Relaxed structures from a DFT study of Te on Si's site at the 30° Shockley partial in Si (Fd-3m)

They can include metastable forms and reference structures, such as a clean host or a free molecule. Learned potentials proposed many of the starting structures, and made any amorphous part.

The defect in the dipole's cell (Si575Te, charge +2, net moment 0.1 μB), relaxed in r2SCAN:
576
Lattice="20.5541 -18.8822 0.9265 19.5229 18.8822 -0.7957 0 0 15.3992" pbc="T T T"
Si 11.993 9.027 -0.319
Si 27.566 9.824 -0.268
Si 16.498 5.887 -0.153
Si 25.378 6.674 -0.169
Si 25.36 9.023 -0.182
Si 14.233 9.806 -0.206
Si 14.262 12.174 -0.184
Si 16.549 3.531 -0.085
Si 23.221 3.53 -0.065
Si 23.169 5.883 -0.123
Si 18.723 6.665 -0.124
Si 18.707 9.022 -0.141
Si 20.929 9.804 -0.135
Si 20.941 12.161 -0.109
Si 16.505 12.945 -0.118
Si 23.159 12.948 -0.134
Si 23.198 15.305 -0.068
Si 21.013 2.739 -0.044
Si 16.57 15.302 -0.041
Si 18.81 16.102 -0.02
Si 12.378 -0.409 0.14
Si 18.913 -0.398 0.081
Si 14.55 0.39 0.068
Si 21.118 0.386 0.063
Si 12.421 -2.776 0.265
Si 25.737 -2.757 0.268
Si 28.084 -6.667 0.407
Si 10.287 -6.033 0.434
Si 10.283 -3.725 0.435
Si 30.321 -5.846 0.507
Si 30.326 -3.454 0.469
Si 8.047 -6.725 0.552
Si 5.879 -2.769 0.666
Si 32.6 -2.715 0.824
Si 5.957 -0.389 0.839
Si 3.793 0.412 0.931
Si 39.582 -0.414 1.068
Si 37.4 0.396 1.129
Si 4.068 2.765 1.16
Si 6.335 3.53 1.24
Si 32.852 -0.373 1.262
Si 6.378 5.894 1.318
Si 33.121 3.605 1.429
Si 33.137 5.946 1.48
Si 8.627 6.646 1.518
Si 28.676 6.763 1.645
Si 28.677 9.09 1.648
Si 10.876 9.837 1.578
Si 9.185 -0.622 1.714
Si 10.949 2.695 1.679
Si 30.91 2.887 1.659
Si 13.135 5.879 1.679
Si 15.358 9.026 1.732
Si 13.173 3.516 1.761
Si 26.534 3.551 1.809
Si 19.84 5.881 1.811
Si 26.493 5.905 1.751
Si 15.367 6.664 1.756
Si 22.057 6.664 1.803
Si 22.036 9.017 1.787
Si 17.591 9.803 1.781
Si 24.251 9.801 1.752
Si 24.253 12.15 1.775
Si 17.613 12.162 1.809
Si 19.841 12.948 1.826
Si 17.677 2.744 1.864
Si 24.336 2.748 1.866
Si 19.894 3.526 1.871
Si 19.897 15.305 1.898
Si 22.12 16.105 1.88
Si 15.596 -0.398 2.042
Si 22.235 -0.405 1.999
Si 28.834 -0.385 1.975
Si 11.245 0.37 2.037
Si 17.802 0.392 2.005
Si 24.425 0.393 1.986
Si 17.976 -16.117 2.096
Si 20.198 -15.318 2.076
Si 20.17 -3.539 2.116
Si 15.725 -2.752 2.128
Si 22.386 -2.758 2.126
Si 20.245 -12.961 2.152
Si 15.824 -12.155 2.205
Si 22.473 -12.179 2.168
Si 15.822 -9.806 2.231
Si 22.487 -9.82 2.198
Si 18.038 -9.026 2.194
Si 24.719 -9.043 2.245
Si 18.012 -6.673 2.181
Si 24.705 -6.682 2.225
Si 13.571 -5.901 2.244
Si 20.229 -5.893 2.172
Si 13.526 -3.548 2.192
Si 26.893 -3.534 2.228
Si 26.936 -5.896 2.304
Si 9.17 -2.881 2.326
Si 29.118 -2.713 2.317
Si 30.904 0.618 2.254
Si 29.201 -9.854 2.403
Si 11.386 -9.056 2.353
Si 11.375 -6.719 2.373
Si 31.452 -6.663 2.465
Si 6.94 -5.952 2.496
Si 6.961 -3.614 2.542
Si 33.701 -5.909 2.655
Si 33.751 -3.544 2.728
Si 7.255 0.367 2.694
Si 36.021 -2.779 2.811
Si 2.742 -0.409 2.853
Si 0.56 0.399 2.905
Si 36.313 -0.427 3.031
Si 34.15 0.377 3.107
Si 7.478 2.706 3.15
Si 34.208 2.759 3.301
Si 32.03 6.72 3.423
Si 9.748 3.433 3.535
Si 9.753 5.824 3.476
Si 11.993 9.026 3.53
Si 29.793 3.725 3.55
Si 29.788 6.034 3.552
Si 11.988 6.647 3.577
Si 14.232 9.806 3.644
Si 27.569 9.837 3.594
Si 14.316 2.738 3.728
Si 27.656 2.77 3.725
Si 16.493 5.884 3.699
Si 23.174 5.886 3.73
Si 18.719 6.664 3.729
Si 25.383 6.679 3.682
Si 18.706 9.022 3.711
Si 25.363 9.03 3.67
Si 20.93 9.805 3.716
Si 14.259 12.173 3.663
Si 20.947 12.163 3.742
Si 16.5 12.946 3.734
Si 23.168 12.951 3.716
Si 21.02 2.742 3.808
Si 16.542 3.526 3.768
Si 23.227 3.533 3.787
Si 16.561 15.304 3.808
Si 23.219 15.309 3.78
Si 18.798 16.102 3.833
Si 18.941 -0.396 3.929
Si 25.525 -0.401 3.928
Si 14.439 0.388 3.949
Si 21.141 0.389 3.918
Si 27.7 0.403 3.868
Si 21.288 -16.115 3.994
Si 16.89 -15.314 4.041
Si 23.526 -15.32 4.019
Si 19.052 -2.75 4.031
Si 12.226 -0.426 4.046
Si 16.922 -12.957 4.111
Si 23.581 -12.961 4.096
Si 19.141 -12.171 4.085
Si 19.147 -9.814 4.115
Si 21.371 -9.034 4.119
Si 21.349 -6.677 4.105
Si 16.902 -5.891 4.107
Si 23.575 -5.9 4.134
Si 16.845 -3.538 4.054
Si 23.52 -3.544 4.07
Si 12.415 -2.771 4.123
Si 25.74 -2.749 4.114
Si 25.822 -12.188 4.161
Si 12.509 -9.83 4.245
Si 25.845 -9.821 4.183
Si 14.714 -9.025 4.165
Si 14.691 -6.676 4.157
Si 28.085 -9.042 4.3
Si 28.092 -6.663 4.253
Si 10.243 -5.907 4.293
Si 10.224 -3.548 4.299
Si 30.347 -3.458 4.294
Si 8.039 -6.705 4.411
Si 30.331 -5.846 4.35
Si 5.921 -2.792 4.512
Si 32.634 -2.74 4.646
Si 6.137 -0.43 4.636
Si 3.93 0.391 4.747
Si 30.944 0.617 4.721
Si 39.53 -0.413 4.94
Si 33.001 -0.409 4.989
Si 37.351 0.396 4.994
Si 4.087 2.756 5.003
Si 6.349 3.52 5.075
Si 33.14 3.617 5.242
Si 6.387 5.888 5.16
Si 33.145 5.955 5.322
Si 30.94 2.871 5.374
Si 8.632 6.645 5.363
Si 10.876 9.837 5.428
Si 10.922 2.682 5.544
Si 13.125 5.87 5.533
Si 28.686 6.745 5.501
Si 28.683 9.077 5.503
Si 13.157 3.502 5.616
Si 26.543 3.547 5.649
Si 26.498 5.901 5.601
Si 15.36 6.659 5.608
Si 15.355 9.023 5.582
Si 22.035 9.017 5.639
Si 17.588 9.803 5.632
Si 24.25 9.799 5.604
Si 24.249 12.148 5.631
Si 29.002 -0.354 5.715
Si 17.68 2.746 5.711
Si 24.344 2.745 5.717
Si 19.896 3.528 5.72
Si 19.841 5.882 5.661
Si 22.057 6.665 5.653
Si 17.612 12.163 5.657
Si 19.841 12.95 5.674
Si 19.899 15.308 5.743
Si 22.125 16.107 5.722
Si 15.625 -0.399 5.85
Si 17.82 0.393 5.832
Si 24.446 0.392 5.845
Si 17.97 -16.116 5.947
Si 20.193 -15.316 5.93
Si 22.247 -0.403 5.864
Si 20.242 -12.958 6.003
Si 15.831 -12.15 6.048
Si 22.471 -12.172 6.02
Si 22.489 -9.813 6.048
Si 18.041 -9.023 6.045
Si 18.014 -6.67 6.035
Si 20.231 -5.891 6.024
Si 13.531 -3.553 6.041
Si 20.172 -3.536 5.968
Si 15.729 -2.753 5.971
Si 22.389 -2.756 5.976
Si 11.091 0.351 5.986
Si 15.825 -9.802 6.08
Si 24.723 -9.035 6.096
Si 24.715 -6.671 6.072
Si 13.575 -5.905 6.085
Si 26.95 -5.881 6.148
Si 26.919 -3.513 6.067
Si 29.156 -2.69 6.138
Si 29.202 -9.856 6.25
Si 11.387 -9.06 6.172
Si 11.377 -6.725 6.171
Si 31.449 -6.664 6.313
Si 9.145 -2.871 6.306
Si 6.934 -5.954 6.361
Si 6.944 -3.618 6.429
Si 33.699 -5.915 6.506
Si 33.749 -3.553 6.576
Si 7.096 0.397 6.648
Si 36.009 -2.776 6.663
Si 2.78 -0.405 6.659
Si 0.584 0.397 6.726
Si 36.228 -0.416 6.893
Si 34.051 0.418 6.941
Si 9.145 -0.619 6.96
Si 7.451 2.726 7.02
Si 34.184 2.78 7.14
Si 29.839 3.599 7.349
Si 9.746 5.83 7.33
Si 32.03 6.732 7.262
Si 9.734 3.443 7.392
Si 29.823 5.945 7.377
Si 11.983 6.65 7.429
Si 11.992 9.029 7.381
Si 27.569 9.82 7.444
Si 16.497 5.888 7.548
Si 25.381 6.672 7.529
Si 25.362 9.021 7.519
Si 14.232 9.806 7.495
Si 14.26 12.173 7.514
Si 14.328 2.737 7.574
Si 27.67 2.764 7.567
Si 16.547 3.532 7.616
Si 23.224 3.529 7.632
Si 23.171 5.882 7.579
Si 18.722 6.666 7.578
Si 18.705 9.023 7.561
Si 20.928 9.806 7.566
Si 20.94 12.163 7.594
Si 16.501 12.95 7.583
Si 23.158 12.949 7.568
Si 23.197 15.306 7.634
Si 25.637 -0.395 7.745
Si 27.862 0.415 7.662
Si 21.016 2.74 7.656
Si 16.562 15.31 7.656
Si 18.803 16.104 7.681
Si 21.292 -16.116 7.839
Si 12.376 -0.41 7.841
Si 18.913 -0.398 7.785
Si 14.547 0.391 7.77
Si 21.119 0.386 7.767
Si 16.878 -15.312 7.888
Si 23.531 -15.324 7.86
Si 23.583 -12.964 7.94
Si 19.139 -12.171 7.935
Si 16.838 -3.535 7.905
Si 23.532 -3.536 7.916
Si 19.047 -2.751 7.88
Si 16.918 -12.955 7.96
Si 25.825 -12.194 8.005
Si 19.149 -9.813 7.965
Si 25.846 -9.825 8.03
Si 14.71 -9.027 8.014
Si 21.373 -9.031 7.97
Si 14.682 -6.678 8.009
Si 21.355 -6.673 7.954
Si 16.894 -5.889 7.958
Si 23.583 -5.894 7.981
Si 12.421 -2.777 7.966
Si 25.759 -2.746 7.954
Si 12.495 -9.807 8.092
Si 28.084 -9.045 8.147
Si 28.089 -6.665 8.101
Si 10.288 -6.034 8.136
Si 10.283 -3.726 8.136
Si 30.335 -3.457 8.135
Si 30.325 -5.846 8.2
Si 8.049 -6.728 8.26
Si 5.878 -2.768 8.37
Si 32.616 -2.759 8.495
Si 5.959 -0.389 8.544
Si 3.795 0.412 8.637
Si 32.906 -0.42 8.802
Si 39.546 -0.41 8.775
Si 37.348 0.394 8.826
Si 4.068 2.765 8.862
Si 6.335 3.531 8.941
Si 6.378 5.895 9.018
Si 33.137 3.632 9.093
Si 33.14 5.965 9.165
Si 8.627 6.647 9.217
Si 30.928 0.609 9.315
Si 30.935 2.897 9.284
Si 28.705 6.707 9.324
Si 28.691 9.049 9.344
Si 10.874 9.838 9.279
Si 9.187 -0.623 9.415
Si 10.949 2.696 9.379
Si 13.135 5.88 9.379
Si 26.504 5.898 9.444
Si 15.356 9.029 9.434
Si 13.172 3.518 9.461
Si 26.542 3.544 9.486
Si 19.84 5.88 9.511
Si 15.365 6.667 9.458
Si 22.057 6.663 9.502
Si 22.036 9.017 9.488
Si 17.588 9.806 9.481
Si 24.252 9.799 9.452
Si 24.254 12.149 9.475
Si 17.609 12.165 9.508
Si 19.837 12.951 9.526
Si 24.477 0.388 9.648
Si 17.676 2.744 9.563
Si 24.345 2.742 9.558
Si 19.894 3.525 9.569
Si 19.891 15.308 9.598
Si 22.115 16.106 9.58
Si 15.593 -0.4 9.742
Si 22.269 -0.404 9.685
Si 28.901 -0.405 9.667
Si 11.245 0.37 9.738
Si 17.799 0.391 9.704
Si 17.963 -16.118 9.793
Si 20.19 -15.32 9.777
Si 20.174 -3.536 9.813
Si 15.723 -2.753 9.828
Si 22.392 -2.756 9.818
Si 20.241 -12.962 9.851
Si 22.471 -12.179 9.867
Si 15.83 -12.15 9.899
Si 15.825 -9.802 9.929
Si 22.487 -9.819 9.897
Si 18.041 -9.023 9.892
Si 24.72 -9.042 9.944
Si 18.015 -6.671 9.88
Si 24.709 -6.68 9.922
Si 13.57 -5.905 9.943
Si 20.233 -5.891 9.87
Si 13.525 -3.552 9.892
Si 26.903 -3.532 9.918
Si 11.388 -9.064 10.05
Si 26.942 -5.896 9.999
Si 9.17 -2.882 10.027
Si 29.139 -2.731 10
Si 29.2 -9.853 10.101
Si 11.374 -6.726 10.072
Si 31.446 -6.661 10.164
Si 6.941 -5.953 10.199
Si 6.962 -3.615 10.244
Si 33.697 -5.915 10.357
Si 33.748 -3.55 10.425
Si 7.259 0.369 10.395
Si 36.009 -2.774 10.513
Si 2.729 -0.408 10.553
Si 0.541 0.4 10.603
Si 36.224 -0.411 10.736
Si 34.03 0.43 10.742
Si 7.48 2.708 10.85
Si 34.178 2.788 10.989
Si 32.032 6.707 11.12
Si 9.749 3.435 11.235
Si 29.79 3.636 11.21
Si 9.753 5.825 11.176
Si 11.992 9.029 11.231
Si 29.805 5.973 11.251
Si 11.987 6.649 11.277
Si 14.23 9.811 11.347
Si 27.578 9.818 11.284
Si 14.316 2.737 11.427
Si 27.632 2.775 11.424
Si 16.493 5.883 11.398
Si 23.178 5.883 11.425
Si 18.719 6.664 11.427
Si 25.388 6.674 11.375
Si 18.705 9.021 11.409
Si 25.366 9.025 11.366
Si 20.929 9.806 11.414
Si 14.254 12.18 11.37
Si 20.946 12.164 11.44
Si 16.496 12.95 11.433
Si 23.167 12.951 11.414
Si 27.724 0.42 11.519
Si 21.022 2.74 11.503
Si 16.542 3.525 11.467
Si 23.229 3.528 11.478
Si 16.554 15.31 11.51
Si 23.218 15.309 11.478
Si 18.792 16.104 11.533
Si 18.949 -0.398 11.62
Si 25.545 -0.408 11.61
Si 14.438 0.387 11.649
Si 21.153 0.387 11.601
Si 21.281 -16.115 11.694
Si 16.878 -15.315 11.74
Si 23.521 -15.32 11.719
Si 19.053 -2.752 11.728
Si 12.226 -0.427 11.746
Si 16.914 -12.957 11.811
Si 23.578 -12.962 11.795
Si 19.136 -12.174 11.784
Si 19.144 -9.815 11.815
Si 21.369 -9.036 11.818
Si 21.347 -6.678 11.803
Si 16.901 -5.894 11.806
Si 23.574 -5.903 11.831
Si 16.845 -3.54 11.753
Si 23.517 -3.546 11.766
Si 12.415 -2.773 11.822
Si 25.74 -2.758 11.803
Si 25.82 -12.188 11.86
Si 12.506 -9.839 11.945
Si 25.843 -9.821 11.883
Si 14.712 -9.032 11.865
Si 14.69 -6.682 11.856
Si 28.084 -9.044 11.999
Si 28.087 -6.664 11.954
Si 10.244 -5.912 11.992
Si 10.225 -3.552 11.999
Si 30.328 -3.457 11.996
Si 8.044 -6.719 12.106
Si 30.328 -5.848 12.058
Si 5.92 -2.79 12.21
Si 6.137 -0.428 12.332
Si 32.618 -2.768 12.353
Si 3.93 0.393 12.44
Si 39.499 -0.409 12.633
Si 33.075 -0.453 12.694
Si 37.305 0.4 12.694
Si 4.087 2.756 12.7
Si 6.348 3.521 12.774
Si 6.387 5.889 12.859
Si 33.156 3.621 12.969
Si 33.138 5.964 13.033
Si 8.632 6.646 13.063
Si 10.875 9.839 13.13
Si 10.922 2.682 13.244
Si 30.902 3.065 13.158
Si 13.126 5.869 13.232
Si 28.693 6.72 13.197
Si 28.687 9.059 13.196
Si 13.158 3.502 13.315
Si 26.495 5.904 13.3
Si 15.36 6.659 13.307
Si 22.059 6.663 13.348
Si 15.355 9.022 13.281
Si 22.036 9.016 13.335
Si 17.588 9.802 13.329
Si 24.251 9.797 13.3
Si 24.25 12.146 13.328
Si 17.681 2.744 13.408
Si 24.334 2.743 13.415
Si 19.897 3.526 13.416
Si 26.528 3.551 13.354
Si 19.842 5.881 13.358
Si 17.612 12.162 13.354
Si 19.841 12.95 13.371
Si 19.9 15.308 13.44
Si 22.125 16.108 13.419
Si 28.66 -0.463 13.497
Si 15.628 -0.4 13.546
Si 17.824 0.392 13.525
Si 24.442 0.389 13.53
Si 20.184 -15.319 13.629
Si 22.244 -0.405 13.551
Si 17.956 -16.116 13.651
Si 20.236 -12.962 13.703
Si 22.466 -12.178 13.719
Si 22.483 -9.819 13.748
Si 18.039 -9.026 13.745
Si 18.011 -6.673 13.734
Si 20.229 -5.894 13.723
Si 13.531 -3.555 13.74
Si 20.17 -3.539 13.666
Si 15.729 -2.754 13.669
Si 22.387 -2.758 13.673
Si 11.091 0.351 13.685
Te 30.964 0.577 13.735
Si 15.831 -12.153 13.755
Si 15.822 -9.803 13.782
Si 24.716 -9.044 13.796
Si 24.7 -6.684 13.773
Si 13.575 -5.907 13.785
Si 26.876 -3.545 13.772
Si 11.387 -9.067 13.873
Si 11.378 -6.73 13.871
Si 26.934 -5.906 13.852
Si 29.116 -2.757 13.862
Si 29.202 -9.854 13.951
Si 31.448 -6.66 14.021
Si 9.144 -2.871 14.003
Si 6.935 -5.956 14.052
Si 6.944 -3.619 14.123
Si 33.695 -5.903 14.216
Si 33.738 -3.533 14.304
Si 2.78 -0.405 14.347
Si 7.096 0.398 14.344
Si 36.01 -2.777 14.373
Si 0.583 0.399 14.41
Si 36.244 -0.42 14.629
Si 9.145 -0.619 14.657
Si 34.056 0.389 14.734
Si 7.451 2.726 14.718
Si 34.179 2.766 14.871
Si 9.746 5.83 15.03
Si 32.025 6.73 14.983
Si 9.734 3.443 15.091
Si 29.799 5.993 15.124
Si 11.984 6.648 15.127
Si 29.798 3.658 15.156
Si 14.329 2.737 15.273
Si 27.637 2.771 15.276
Si 27.712 0.413 15.445
Si 21.291 -16.116 15.536
Si 25.533 -0.408 15.482
Si 16.873 -15.317 15.598
Si 23.531 -15.324 15.557
Si 23.582 -12.965 15.639
Si 19.135 -12.175 15.637
Si 16.838 -3.536 15.604
Si 23.515 -3.546 15.619
Si 19.047 -2.752 15.58
Si 16.913 -12.959 15.667
Si 25.825 -12.196 15.705
Si 19.144 -9.817 15.666
Si 25.844 -9.827 15.731
Si 14.709 -9.027 15.717
Si 21.368 -9.037 15.67
Si 14.682 -6.678 15.709
Si 21.348 -6.68 15.655
Si 16.893 -5.89 15.658
Si 23.573 -5.903 15.684
Si 12.494 -9.808 15.798
Si 28.083 -9.047 15.849
